Relaxed structures: P6/mmm LaGa2(10-12) on I-42d AgAlSe2(101)

4 cells of LaGa2(10-12) on 4 of AgAlSe2(101), with [14-5-3] along [010]; the film is strained by +2.0% and −1.9% in the plane and +0.1% along its normal. The learned potential PET-MAD placed the film on the substrate, for up to three pairs of terminations. DFT then relaxed up to 6 Å on each side of the interface, with the rest of the substrate held and the rest of the film rigid, and the same atoms of each slab alone.

The strained slab of P6/mmm LaGa2(10-12) alone (56 Ga and 28 La atoms), relaxed in r2SCAN+rVV10:
84
Lattice="-11.9522 0 0 0 -12.4091 0 0 0 25.6" pbc="T T F"
La -4.529 -9.312 6.784
La -1.54 -6.21 6.784
La -10.504 -3.107 6.784
La -7.517 -0.006 6.784
Ga -9.86 -10.04 7.414
Ga -6.872 -6.938 7.412
Ga -3.884 -3.836 7.413
Ga -0.896 -0.733 7.413
Ga -7.464 -9.395 7.635
Ga -4.476 -6.293 7.632
Ga -1.488 -3.19 7.633
Ga -10.452 -0.088 7.633
La -0.768 -10.205 8.444
La -9.731 -7.103 8.444
La -6.744 -4 8.444
La -3.755 -0.899 8.444
Ga -5.983 -10.948 9.019
Ga -2.994 -7.846 9.018
Ga -0.005 -4.745 9.016
Ga -8.972 -1.641 9.02
Ga -3.756 -10.141 9.718
Ga -0.769 -7.038 9.72
Ga -9.732 -3.936 9.72
Ga -6.744 -0.835 9.718
La -8.984 -10.934 10.4
La -5.996 -7.832 10.4
La -3.008 -4.73 10.4
La -0.02 -1.628 10.4
Ga -2.291 -11.71 10.939
Ga -11.255 -8.608 10.938
Ga -8.268 -5.506 10.939
Ga -5.28 -2.403 10.94
Ga -0.073 -10.881 11.588
Ga -9.037 -7.779 11.587
Ga -6.049 -4.677 11.587
Ga -3.061 -1.574 11.587
La -5.333 -11.623 12.273
La -2.345 -8.521 12.273
La -11.309 -5.418 12.273
La -8.321 -2.316 12.273
Ga -10.58 -12.388 12.909
Ga -7.592 -9.286 12.909
Ga -4.604 -6.183 12.909
Ga -1.616 -3.081 12.909
Ga -8.349 -11.586 13.548
Ga -5.361 -8.484 13.548
Ga -2.373 -5.382 13.548
Ga -11.337 -2.279 13.548
La -1.661 -12.332 14.129
La -10.625 -9.23 14.129
La -7.637 -6.128 14.129
La -4.649 -3.026 14.129
Ga -3.833 -10.045 14.794
Ga -0.845 -6.942 14.794
Ga -9.81 -3.84 14.794
Ga -6.821 -0.738 14.794
Ga -4.678 -12.252 15.698
Ga -1.69 -9.15 15.698
Ga -10.654 -6.048 15.698
Ga -7.666 -2.945 15.698
La -6.905 -9.973 15.96
La -3.917 -6.87 15.96
La -0.929 -3.768 15.96
La -9.894 -0.666 15.96
Ga -0.085 -10.876 16.541
Ga -9.05 -7.773 16.541
Ga -6.061 -4.671 16.541
Ga -3.074 -1.569 16.541
Ga -9.774 -10.121 17.169
Ga -6.786 -7.019 17.169
Ga -3.798 -3.916 17.169
Ga -0.81 -0.814 17.169
La -2.978 -10.873 18.003
La -11.943 -7.77 18.003
La -8.954 -4.668 18.003
La -5.966 -1.566 18.003
Ga -8.159 -11.798 18.166
Ga -5.171 -8.696 18.166
Ga -2.183 -5.594 18.166
Ga -11.147 -2.491 18.166
Ga -5.83 -11.077 18.7
Ga -2.842 -7.975 18.7
Ga -11.807 -4.873 18.7
Ga -8.819 -1.77 18.7

The interface (32 Ag, 32 Al, 56 Ga, 28 La and 64 Se atoms), relaxed in r2SCAN+rVV10:
212
Lattice="-11.9522 0 0 0 -12.4091 0 0 0 46.08" pbc="T T F"
Se -8.084 -9.492 6.582
Se -2.108 -9.492 6.582
Se -11.072 -3.287 6.582
Se -5.096 -3.287 6.582
Ag -6.217 -10.971 7.178
Ag -0.241 -10.971 7.178
Ag -9.205 -4.767 7.178
Ag -3.229 -4.767 7.178
Ag -6.31 -8.212 7.955
Ag -0.334 -8.212 7.955
Ag -9.298 -2.007 7.955
Ag -3.322 -2.007 7.955
Se -10.321 -11.982 8.442
Se -4.345 -11.982 8.442
Se -7.333 -5.778 8.442
Se -1.357 -5.778 8.442
Al -8.883 -10.029 8.726
Al -2.907 -10.029 8.726
Al -11.871 -3.825 8.726
Al -5.895 -3.825 8.726
Se -10.216 -8.164 9.505
Se -4.24 -8.164 9.505
Se -7.228 -1.959 9.505
Se -1.252 -1.959 9.505
Al -8.963 -6.222 10.15
Al -2.987 -6.222 10.15
Al -5.976 -0.018 10.15
Al 0.001 -0.018 10.15
Se -7.478 -10.632 10.605
Se -1.502 -10.632 10.605
Se -10.466 -4.427 10.605
Se -4.49 -4.427 10.605
Ag -5.976 -8.634 11.45
Ag 0 -8.634 11.45
Ag -8.964 -2.43 11.45
Ag -2.988 -2.43 11.45
Se -7.688 -6.723 12.105
Se -1.712 -6.723 12.105
Se -10.676 -0.519 12.105
Se -4.7 -0.519 12.105
Ag -8.964 -11.017 12.76
Ag -2.988 -11.017 12.76
Ag -5.976 -4.812 12.76
Ag 0 -4.812 12.76
Se -10.458 -9.001 13.605
Se -4.482 -9.001 13.605
Se -7.47 -2.797 13.605
Se -1.494 -2.797 13.605
Al -8.964 -7.195 14.069
Al -2.988 -7.195 14.069
Al -5.976 -0.991 14.069
Al 0 -0.991 14.069
Se -7.252 -11.489 14.724
Se -1.276 -11.489 14.724
Se -10.24 -5.284 14.724
Se -4.264 -5.284 14.724
Al -5.976 -9.578 15.378
Al 0 -9.578 15.378
Al -8.964 -3.373 15.378
Al -2.988 -3.373 15.378
Se -7.47 -7.772 15.842
Se -1.494 -7.772 15.842
Se -10.458 -1.567 15.842
Se -4.482 -1.567 15.842
Ag -8.964 -11.961 16.688
Ag -2.988 -11.961 16.688
Ag -5.976 -5.756 16.688
Ag 0 -5.756 16.688
Se -10.676 -10.05 17.342
Se -4.7 -10.05 17.342
Se -7.688 -3.845 17.342
Se -1.712 -3.845 17.342
Ag -8.964 -8.139 17.997
Ag -2.988 -8.139 17.997
Ag -5.976 -1.934 17.997
Ag 0 -1.934 17.997
Se -7.47 -12.328 18.843
Se -1.494 -12.328 18.843
Se -10.458 -6.123 18.843
Se -4.482 -6.123 18.843
Al -5.976 -10.522 19.306
Al 0 -10.522 19.306
Al -8.964 -4.317 19.306
Al -2.988 -4.317 19.306
Se -7.252 -8.611 19.961
Se -1.276 -8.611 19.961
Se -10.24 -2.406 19.961
Se -4.264 -2.406 19.961
Al -5.976 -6.7 20.616
Al 0 -6.7 20.616
Al -8.964 -0.495 20.616
Al -2.988 -0.495 20.616
Se -10.458 -11.098 21.08
Se -4.482 -11.098 21.08
Se -7.47 -4.894 21.08
Se -1.494 -4.894 21.08
Ag -6.205 -2.689 21.753
Ag -3.002 -9.09 21.883
Ag -0.054 -2.83 21.871
Ag -8.715 -9.216 22.174
Se -10.54 -7.19 22.522
Se -4.6 -7.126 22.519
Se -1.673 -0.868 22.531
Se -7.903 -0.903 22.751
Ag -5.904 -11.603 23.229
Ag -11.753 -11.457 23.429
Ag -8.728 -5.376 23.408
Ag -3.079 -5.163 23.378
Se -1.411 -9.383 23.969
Se -10.625 -3.599 23.988
Se -4.814 -3.097 23.978
Al -3.15 -1.451 24.297
Se -7.129 -9.583 24.41
Al -11.747 -7.764 24.481
Al -1.028 -4.472 24.512
Al -9.339 -1.669 24.547
Al -5.657 -7.692 24.573
Se -3.971 -11.772 25.167
Se -6.909 -5.787 25.282
Se -10.604 -12.384 25.663
Se -1.563 -2.436 25.809
Se -10.123 -8.816 25.895
Al -2.371 -9.85 26.138
Al -5.863 -3.636 26.106
Se -0.117 -6.045 26.24
Al -8.732 -10.834 26.302
Se -3.974 -7.824 26.304
Se -8.172 -2.76 26.367
La -5.653 -10.129 27.319
La -11.172 -3.354 27.358
La -8.715 -6.743 27.494
La -2.51 -0.385 27.623
Ga -7.813 -12.252 28.229
Ga -10.967 -9.216 28.263
Ga -1.796 -6.003 28.323
Ga -4.773 -2.904 28.259
Ga -5.492 -0.563 28.794
Ga -8.531 -9.842 28.875
Ga -2.509 -3.664 28.885
Ga -11.533 -6.834 29.146
La -4.748 -5.955 29.081
La -10.72 -12.148 29.32
La -1.878 -9.057 29.321
La -7.715 -2.794 29.359
Ga -6.955 -8.193 29.764
Ga -9.924 -5.078 29.831
Ga -0.949 -1.999 29.84
Ga -4.028 -11.345 29.94
Ga -4.845 -9.094 30.633
Ga -7.742 -5.974 30.598
Ga -10.722 -2.84 30.605
Ga -1.79 -12.176 30.666
La -7.024 -11.399 31.232
La -4.011 -2.107 31.215
La -9.924 -8.296 31.284
La -0.994 -5.117 31.275
Ga -3.331 -7.515 31.807
Ga -0.316 -10.61 31.852
Ga -6.285 -4.439 31.85
Ga -9.287 -1.32 31.896
Ga -10.019 -11.409 32.417
Ga -1.039 -8.273 32.359
Ga -4.032 -5.215 32.385
Ga -7.025 -2.115 32.449
La -3.339 -10.681 33.144
La -6.327 -7.578 33.144
La -9.315 -4.476 33.144
La -0.351 -1.374 33.144
Ga -8.586 -9.916 33.781
Ga -11.574 -6.813 33.781
Ga -2.61 -3.711 33.781
Ga -5.598 -0.609 33.781
Ga -6.355 -10.717 34.419
Ga -9.343 -7.615 34.419
Ga -0.379 -4.513 34.419
Ga -3.367 -1.411 34.419
La -11.619 -9.971 35
La -2.655 -6.869 35
La -5.643 -3.767 35
La -8.631 -0.664 35
Ga -1.839 -12.259 35.665
Ga -4.827 -9.156 35.665
Ga -7.815 -6.054 35.665
Ga -10.803 -2.952 35.665
Ga -2.684 -10.052 36.569
Ga -5.672 -6.949 36.569
Ga -8.66 -3.847 36.569
Ga -11.648 -0.745 36.569
La -4.911 -12.331 36.831
La -7.899 -9.229 36.831
La -10.887 -6.127 36.831
La -1.923 -3.024 36.831
Ga -10.043 -11.428 37.412
Ga -1.079 -8.326 37.412
Ga -4.067 -5.223 37.412
Ga -7.055 -2.121 37.412
Ga -7.78 -12.183 38.041
Ga -10.768 -9.08 38.041
Ga -1.804 -5.978 38.041
Ga -4.792 -2.876 38.041
La -0.984 -11.431 38.875
La -3.972 -8.329 38.875
La -6.96 -5.226 38.875
La -9.948 -2.124 38.875
Ga -6.165 -10.505 39.038
Ga -9.153 -7.403 39.038
Ga -0.189 -4.301 39.038
Ga -3.177 -1.198 39.038
Ga -3.836 -11.226 39.572
Ga -6.824 -8.124 39.572
Ga -9.812 -5.022 39.572
Ga -0.848 -1.919 39.572

The interface (32 Ag, 32 Al, 56 Ga, 28 La and 64 Se atoms), relaxed in r2SCAN+rVV10:
212
Lattice="-11.9522 0 0 0 -12.4091 0 0 0 46.08" pbc="T T F"
Se -10.371 -11.88 6.558
Se -4.395 -11.88 6.558
Se -7.383 -5.676 6.558
Se -1.407 -5.676 6.558
Se -10.295 -8.042 7.382
Se -4.319 -8.042 7.382
Se -7.307 -1.838 7.382
Se -1.331 -1.838 7.382
Al -9.337 -10.155 7.666
Al -3.361 -10.155 7.666
Al -6.349 -3.951 7.666
Al -0.373 -3.951 7.666
Al -8.936 -6.265 8.218
Al -2.96 -6.265 8.218
Al -11.924 -0.061 8.218
Al -5.948 -0.061 8.218
Se -7.326 -10.524 8.805
Se -1.349 -10.524 8.805
Se -10.314 -4.319 8.805
Se -4.338 -4.319 8.805
Ag -11.779 -8.43 9.511
Ag -5.803 -8.43 9.511
Ag -8.791 -2.226 9.511
Ag -2.815 -2.226 9.511
Se -7.697 -6.718 10.237
Se -1.721 -6.718 10.237
Se -10.685 -0.514 10.237
Se -4.709 -0.514 10.237
Ag -8.952 -11.005 10.824
Ag -2.976 -11.005 10.824
Ag -11.941 -4.8 10.824
Ag -5.964 -4.8 10.824
Se -10.458 -9.001 11.728
Se -4.482 -9.001 11.728
Se -7.47 -2.797 11.728
Se -1.494 -2.797 11.728
Al -8.964 -7.195 12.191
Al -2.988 -7.195 12.191
Al -5.976 -0.991 12.191
Al 0 -0.991 12.191
Se -7.252 -11.489 12.846
Se -1.276 -11.489 12.846
Se -10.24 -5.284 12.846
Se -4.264 -5.284 12.846
Al -5.976 -9.578 13.501
Al 0 -9.578 13.501
Al -8.964 -3.373 13.501
Al -2.988 -3.373 13.501
Se -7.47 -7.772 13.965
Se -1.494 -7.772 13.965
Se -10.458 -1.567 13.965
Se -4.482 -1.567 13.965
Ag -8.964 -11.961 14.81
Ag -2.988 -11.961 14.81
Ag -5.976 -5.756 14.81
Ag 0 -5.756 14.81
Se -10.676 -10.05 15.465
Se -4.7 -10.05 15.465
Se -7.688 -3.845 15.465
Se -1.712 -3.845 15.465
Ag -8.964 -8.139 16.119
Ag -2.988 -8.139 16.119
Ag -5.976 -1.934 16.119
Ag 0 -1.934 16.119
Se -7.47 -12.328 16.965
Se -1.494 -12.328 16.965
Se -10.458 -6.123 16.965
Se -4.482 -6.123 16.965
Al -5.976 -10.522 17.429
Al 0 -10.522 17.429
Al -8.964 -4.317 17.429
Al -2.988 -4.317 17.429
Se -7.252 -8.611 18.084
Se -1.276 -8.611 18.084
Se -10.24 -2.406 18.084
Se -4.264 -2.406 18.084
Al -5.976 -6.7 18.738
Al 0 -6.7 18.738
Al -8.964 -0.495 18.738
Al -2.988 -0.495 18.738
Se -10.458 -11.098 19.202
Se -4.482 -11.098 19.202
Se -7.47 -4.894 19.202
Se -1.494 -4.894 19.202
Ag -8.964 -9.083 20.048
Ag -2.988 -9.083 20.048
Ag -5.976 -2.878 20.048
Ag 0 -2.878 20.048
Se -10.676 -7.172 20.702
Se -4.7 -7.172 20.702
Se -7.688 -0.967 20.702
Se -1.712 -0.967 20.702
Ag -6.115 -11.365 21.244
Ag -3.016 -5.269 21.291
Ag -11.88 -11.55 21.376
Ag -8.888 -5.308 21.434
Se -4.434 -3.237 22.142
Se -1.398 -9.524 22.228
Se -7.508 -9.386 22.232
Se -10.424 -3.253 22.206
Al -5.999 -7.603 22.644
Al -11.925 -7.622 22.711
Al -8.922 -1.433 22.69
Al -2.954 -1.445 22.707
Se -4.396 -11.985 23.163
Se -1.391 -5.767 23.261
Se -10.156 -11.881 23.353
Se -7.232 -5.716 23.5
Al -3.046 -10.148 23.833
Al -0.141 -3.792 23.846
Al -5.77 -3.864 24.017
Al -8.934 -9.902 24.099
Se -4.271 -8.146 24.185
Se -7.284 -1.957 24.379
Se -10.341 -7.986 24.463
Se -1.425 -1.885 24.504
Ag -6.26 -11.883 25.029
Ag -2.595 -6.484 25.616
Ag -11.297 -0.21 25.575
Se -4.185 -4.118 25.775
Ag -8.544 -5.426 25.865
Se -11.219 -4.641 25.868
Ag -9.325 -2.491 25.915
Se -2.618 -11.152 26.016
Ag -5.897 -8.753 26.15
Se -7.922 -10.314 26.203
Ag -11.9 -7.453 26.585
Ga -1.035 -9.861 27.356
Ag -1.668 -4.623 27.496
Ga -4.469 -7.215 27.629
Ga -7.48 -4.188 27.827
Ga -10.442 -1.066 27.839
Ga -10.942 -11.048 27.975
Ga -2.093 -7.706 28
Ga -5.079 -4.77 27.981
La -1.441 -0.834 28.072
Ga -8.079 -1.747 28.248
La -4.189 -10.207 28.465
La -7.362 -7.189 28.477
La -10.373 -4.008 28.545
Ga -3.518 -3.22 29.305
Ga -6.513 -0.123 29.339
Ga -9.546 -9.467 29.415
Ga -0.571 -6.344 29.446
Ga -4.194 -0.84 29.733
Ga -10.239 -7.101 29.913
Ga -7.22 -10.209 29.956
Ga -1.283 -3.936 30.009
La -0.517 -9.36 30.404
La -9.446 -12.401 30.511
La -3.487 -6.199 30.465
La -6.41 -3.123 30.478
Ga -5.656 -8.524 30.857
Ga -8.631 -5.424 30.856
Ga -2.709 -11.687 30.952
Ga -11.687 -2.288 30.97
Ga -3.534 -9.446 31.764
Ga -6.541 -6.359 31.807
Ga -9.52 -3.216 31.789
Ga -0.569 -0.115 31.802
La -5.708 -11.727 32.331
La -8.72 -8.615 32.342
La -11.694 -5.493 32.341
La -2.765 -2.372 32.335
Ga -11.018 -10.973 32.998
Ga -2.053 -7.871 32.998
Ga -5.041 -4.769 32.998
Ga -8.029 -1.667 32.998
Ga -8.786 -11.775 33.637
Ga -11.774 -8.673 33.637
Ga -2.81 -5.571 33.637
Ga -5.798 -2.468 33.637
La -2.08 -11.01 34.275
La -5.069 -7.908 34.275
La -8.056 -4.805 34.275
La -11.045 -1.703 34.275
Ga -7.261 -10.194 34.797
Ga -10.249 -7.092 34.797
Ga -1.284 -3.99 34.797
Ga -4.273 -0.887 34.797
Ga -5.142 -11.113 35.681
Ga -8.13 -8.011 35.681
Ga -11.118 -4.909 35.681
Ga -2.154 -1.806 35.681
La -10.323 -10.282 36.062
La -1.358 -7.18 36.062
La -4.347 -4.077 36.062
La -7.335 -0.975 36.062
Ga -3.592 -9.48 36.749
Ga -6.58 -6.378 36.749
Ga -9.568 -3.276 36.749
Ga -0.604 -0.174 36.749
Ga -1.36 -10.281 37.47
Ga -4.348 -7.178 37.47
Ga -7.336 -4.076 37.47
Ga -10.325 -0.974 37.47
La -6.57 -9.52 38.048
La -9.558 -6.418 38.048
La -0.594 -3.316 38.048
La -3.582 -0.214 38.048
Ga -8.829 -11.801 38.827
Ga -11.817 -8.699 38.827
Ga -2.853 -5.597 38.827
Ga -5.841 -2.494 38.827
Ga -9.406 -9.319 39.066
Ga -0.442 -6.217 39.066
Ga -3.43 -3.114 39.066
Ga -6.418 -0.012 39.066
La -11.749 -11.713 39.634
La -2.784 -8.611 39.634
La -5.772 -5.508 39.634
La -8.761 -2.406 39.634

The strained slab of P6/mmm LaGa2(10-12) alone (56 Ga and 28 La atoms), relaxed in r2SCAN+rVV10:
84
Lattice="-11.9522 0 0 0 -12.4091 0 0 0 25.6" pbc="T T F"
Ga -1.454 -10.346 6.804
Ga -4.441 -7.243 6.803
Ga -7.43 -4.142 6.805
Ga -10.419 -1.04 6.806
Ga -11.069 -11.053 7.316
Ga -2.104 -7.95 7.314
Ga -5.092 -4.848 7.315
Ga -8.081 -1.746 7.316
La -4.327 -10.158 7.504
La -7.314 -7.057 7.504
La -10.303 -3.955 7.503
La -1.34 -0.852 7.504
Ga -9.47 -9.393 8.336
Ga -0.505 -6.291 8.335
Ga -3.494 -3.188 8.336
Ga -6.481 -0.086 8.336
Ga -7.214 -10.137 8.986
Ga -10.202 -7.035 8.986
Ga -1.238 -3.932 8.986
Ga -4.226 -0.83 8.986
La -9.364 -12.365 9.591
La -0.401 -9.262 9.591
La -3.388 -6.161 9.591
La -6.376 -3.058 9.591
Ga -2.639 -11.56 9.932
Ga -5.627 -8.458 9.933
Ga -8.615 -5.355 9.931
Ga -11.603 -2.253 9.931
Ga -3.515 -9.388 10.879
Ga -6.503 -6.285 10.879
Ga -9.491 -3.184 10.879
Ga -0.527 -0.081 10.879
La -5.687 -11.654 11.385
La -8.675 -8.552 11.385
La -11.663 -5.45 11.384
La -2.698 -2.347 11.385
Ga -10.957 -10.907 12.064
Ga -1.993 -7.805 12.064
Ga -4.981 -4.703 12.064
Ga -7.969 -1.601 12.064
Ga -8.725 -11.709 12.703
Ga -11.713 -8.607 12.703
Ga -2.749 -5.505 12.703
Ga -5.737 -2.402 12.703
La -2.02 -10.944 13.341
La -5.008 -7.842 13.341
La -7.996 -4.739 13.341
La -10.984 -1.637 13.341
Ga -7.2 -10.128 13.863
Ga -10.188 -7.026 13.863
Ga -1.224 -3.924 13.863
Ga -4.212 -0.821 13.863
Ga -5.081 -11.047 14.747
Ga -8.069 -7.945 14.747
Ga -11.057 -4.843 14.747
Ga -2.093 -1.74 14.747
La -10.262 -10.216 15.128
La -1.298 -7.114 15.128
La -4.286 -4.011 15.128
La -7.274 -0.909 15.128
Ga -3.531 -9.414 15.815
Ga -6.519 -6.312 15.815
Ga -9.507 -3.21 15.815
Ga -0.543 -0.108 15.815
Ga -1.3 -10.215 16.536
Ga -4.288 -7.112 16.536
Ga -7.276 -4.01 16.536
Ga -10.264 -0.908 16.536
La -6.509 -9.454 17.114
La -9.497 -6.352 17.114
La -0.533 -3.25 17.114
La -3.521 -0.148 17.114
Ga -8.769 -11.735 17.893
Ga -11.757 -8.633 17.893
Ga -2.792 -5.531 17.893
Ga -5.781 -2.429 17.893
Ga -6.357 -12.355 18.132
Ga -9.345 -9.253 18.132
Ga -0.381 -6.151 18.132
Ga -3.369 -3.048 18.132
La -11.688 -11.647 18.7
La -2.724 -8.545 18.7
La -5.712 -5.442 18.7
La -8.7 -2.34 18.7
